Relaxed structures: Au(111) on N-ended MoN(11−20) (δ-MoN structure)

The metal film is strained to fit the substrate, and the learned potential PET-MAD placed it. DFT then relaxed the substrate's upper half and the film's two nearest planes, with the rest of the film rigid.

The strained film alone (32 Au atoms), relaxed in r2SCAN+rVV10:
32
Lattice="0 -5.6299 0 9.9133 0 0 0 0 28.6955" pbc="T T F"
Au 2.726 -4.303 15.696
Au 7.687 -4.302 15.739
Au 0.25 -2.895 15.729
Au 5.207 -2.895 15.717
Au 2.732 -1.487 15.74
Au 7.683 -1.488 15.694
Au 0.25 -0.079 15.728
Au 5.206 -0.081 15.719
Au 1.107 -4.314 18.198
Au 6.063 -4.314 18.196
Au 3.582 -2.907 18.193
Au 8.537 -2.907 18.193
Au 1.105 -1.499 18.2
Au 6.064 -1.5 18.194
Au 3.582 -0.092 18.193
Au 8.537 -0.093 18.194
Au 4.449 -4.33 20.627
Au 9.405 -4.33 20.627
Au 1.971 -2.923 20.627
Au 6.927 -2.923 20.627
Au 4.449 -1.515 20.627
Au 9.405 -1.515 20.627
Au 1.971 -0.108 20.627
Au 6.927 -0.108 20.627
Au 2.797 -4.33 22.995
Au 7.753 -4.33 22.995
Au 0.318 -2.923 22.995
Au 5.275 -2.923 22.995
Au 2.797 -1.515 22.995
Au 7.753 -1.515 22.995
Au 0.318 -0.108 22.995
Au 5.275 -0.108 22.995

The substrate's slab alone (24 Mo and 24 N atoms), relaxed in r2SCAN+rVV10:
48
Lattice="0 -5.6299 0 9.9133 0 0 0 0 28.6955" pbc="T T F"
N 1.543 -4.289 5.5
N 6.487 -4.289 5.532
N 3.425 -1.473 5.532
N 8.369 -1.473 5.5
Mo 0.164 -2.909 5.664
Mo 5.072 -2.859 5.676
Mo 9.75 -0.094 5.665
Mo 4.842 -0.044 5.676
Mo 2.514 -5.617 6.649
Mo 7.398 -2.8 6.65
N 4.072 -4.188 6.888
N 9.051 -4.133 6.86
Mo 2.448 -2.816 6.882
N 5.84 -1.372 6.889
N 0.861 -1.318 6.861
Mo 7.464 -0.001 6.88
Mo 9.777 -5.621 8.288
N 1.652 -4.354 8.288
N 6.608 -4.176 8.288
Mo 0.136 -2.806 8.288
Mo 4.957 -2.835 8.288
N 8.261 -1.539 8.288
N 3.305 -1.361 8.288
Mo 4.957 -0.02 8.288
Mo 7.503 -5.621 9.601
Mo 2.41 -2.806 9.601
N 4.139 -4.174 9.745
N 5.774 -1.36 9.745
Mo 2.595 -5.625 9.762
N 9.151 -4.188 9.775
Mo 7.318 -2.81 9.761
N 0.763 -1.372 9.776
N 6.638 -4.321 11.148
N 3.276 -1.507 11.148
Mo 0.042 -5.607 11.199
Mo 4.801 -5.565 11.221
Mo 9.873 -2.796 11.2
Mo 5.114 -2.75 11.222
N 0.992 -4.233 12.443
N 8.924 -1.418 12.44
N 3.951 -4.157 12.51
Mo 2.442 -2.831 12.482
Mo 7.405 -2.823 12.496
N 5.964 -1.343 12.51
Mo 2.511 -0.007 12.497
Mo 7.473 -0.017 12.481
N 7.582 -4.263 13.701
N 2.334 -1.447 13.701

The strained film alone (32 Au atoms), relaxed in r2SCAN+rVV10:
32
Lattice="0 -5.6299 0 9.9133 0 0 0 0 28.6955" pbc="T T F"
Au 3.33 -4.598 15.703
Au 8.287 -4.598 15.703
Au 0.852 -3.19 15.703
Au 5.808 -3.19 15.703
Au 3.33 -1.783 15.703
Au 8.287 -1.783 15.703
Au 0.852 -0.376 15.703
Au 5.808 -0.376 15.703
Au 1.672 -4.596 18.197
Au 6.629 -4.596 18.197
Au 4.151 -3.189 18.197
Au 9.107 -3.189 18.197
Au 1.672 -1.781 18.197
Au 6.629 -1.781 18.197
Au 4.151 -0.374 18.197
Au 9.107 -0.374 18.197
Au 0.027 -4.593 20.621
Au 4.984 -4.593 20.621
Au 2.506 -3.186 20.621
Au 7.462 -3.186 20.621
Au 0.027 -1.778 20.621
Au 4.984 -1.778 20.621
Au 2.506 -0.371 20.621
Au 7.462 -0.371 20.621
Au 3.332 -4.593 22.989
Au 8.288 -4.593 22.989
Au 0.853 -3.186 22.989
Au 5.81 -3.186 22.989
Au 3.332 -1.778 22.989
Au 8.288 -1.778 22.989
Au 0.853 -0.371 22.989
Au 5.81 -0.371 22.989
